Relaxed structures: Pnnm RuSb2(010) on F-43m ScNiSb(110)

4 cells of RuSb2(010) on 3 of ScNiSb(110), with [100] along [001]; the film is strained by +1.8% and +0.5% in the plane and −0.6% along its normal. The learned potential PET-MAD placed the film on the substrate, for up to three pairs of terminations. DFT then relaxed up to 6 Å on each side of the interface, with the rest of the substrate held and the rest of the film rigid, and the same atoms of each slab alone.

The strained slab of Pnnm RuSb2(010) alone (28 Ru and 56 Sb atoms), relaxed in r2SCAN+rVV10:
84
Lattice="0 6.0657 0 -12.8674 0 0 0 0 35.84" pbc="T T F"
Sb -11.3 5.8 6.953
Sb -8.084 5.801 6.954
Sb -4.867 5.801 6.954
Sb -1.65 5.801 6.953
Ru -9.693 1.528 8.083
Ru -6.476 1.528 8.083
Ru -3.259 1.528 8.083
Ru -0.042 1.528 8.083
Sb -11.301 3.522 8.828
Sb -8.084 3.522 8.828
Sb -4.867 3.522 8.828
Sb -1.651 3.522 8.828
Sb -9.693 0.454 10.344
Sb -6.476 0.454 10.344
Sb -3.259 0.454 10.344
Sb -0.042 0.454 10.344
Ru -11.301 4.617 11.259
Ru -8.084 4.617 11.259
Ru -4.867 4.617 11.259
Ru -1.65 4.617 11.259
Sb -9.693 2.71 12.197
Sb -6.476 2.71 12.197
Sb -3.259 2.71 12.197
Sb -0.042 2.71 12.197
Sb -11.3 5.743 13.656
Sb -8.083 5.743 13.656
Sb -4.867 5.743 13.656
Sb -1.65 5.743 13.656
Ru -9.692 1.594 14.591
Ru -6.475 1.594 14.591
Ru -3.258 1.594 14.591
Ru -0.041 1.594 14.591
Sb -11.3 3.512 15.526
Sb -8.083 3.512 15.526
Sb -4.866 3.512 15.526
Sb -1.65 3.512 15.526
Sb -9.693 0.478 16.984
Sb -6.476 0.478 16.984
Sb -3.259 0.478 16.984
Sb -0.042 0.478 16.984
Ru -11.301 4.627 17.919
Ru -8.084 4.627 17.919
Ru -4.867 4.627 17.919
Ru -1.651 4.627 17.919
Sb -9.693 2.71 18.854
Sb -6.476 2.71 18.854
Sb -3.259 2.71 18.854
Sb -0.042 2.71 18.854
Sb -11.3 5.743 20.312
Sb -8.083 5.743 20.312
Sb -4.867 5.743 20.312
Sb -1.65 5.743 20.312
Ru -9.692 1.594 21.247
Ru -6.475 1.594 21.247
Ru -3.258 1.594 21.247
Ru -0.041 1.594 21.247
Sb -11.3 3.512 22.182
Sb -8.083 3.512 22.182
Sb -4.866 3.512 22.182
Sb -1.65 3.512 22.182
Sb -9.693 0.478 23.64
Sb -6.476 0.478 23.64
Sb -3.259 0.478 23.64
Sb -0.042 0.478 23.64
Ru -11.304 4.637 24.579
Ru -8.087 4.637 24.579
Ru -4.87 4.637 24.579
Ru -1.654 4.637 24.579
Sb -9.694 2.721 25.472
Sb -6.478 2.721 25.472
Sb -3.261 2.721 25.472
Sb -0.044 2.721 25.472
Sb -11.299 5.763 27.015
Sb -8.082 5.763 27.015
Sb -4.865 5.763 27.015
Sb -1.648 5.763 27.015
Ru -9.692 1.682 27.77
Ru -6.475 1.682 27.77
Ru -3.258 1.682 27.77
Ru -0.041 1.682 27.77
Sb -11.302 3.469 28.871
Sb -8.085 3.469 28.871
Sb -4.869 3.469 28.871
Sb -1.652 3.469 28.871
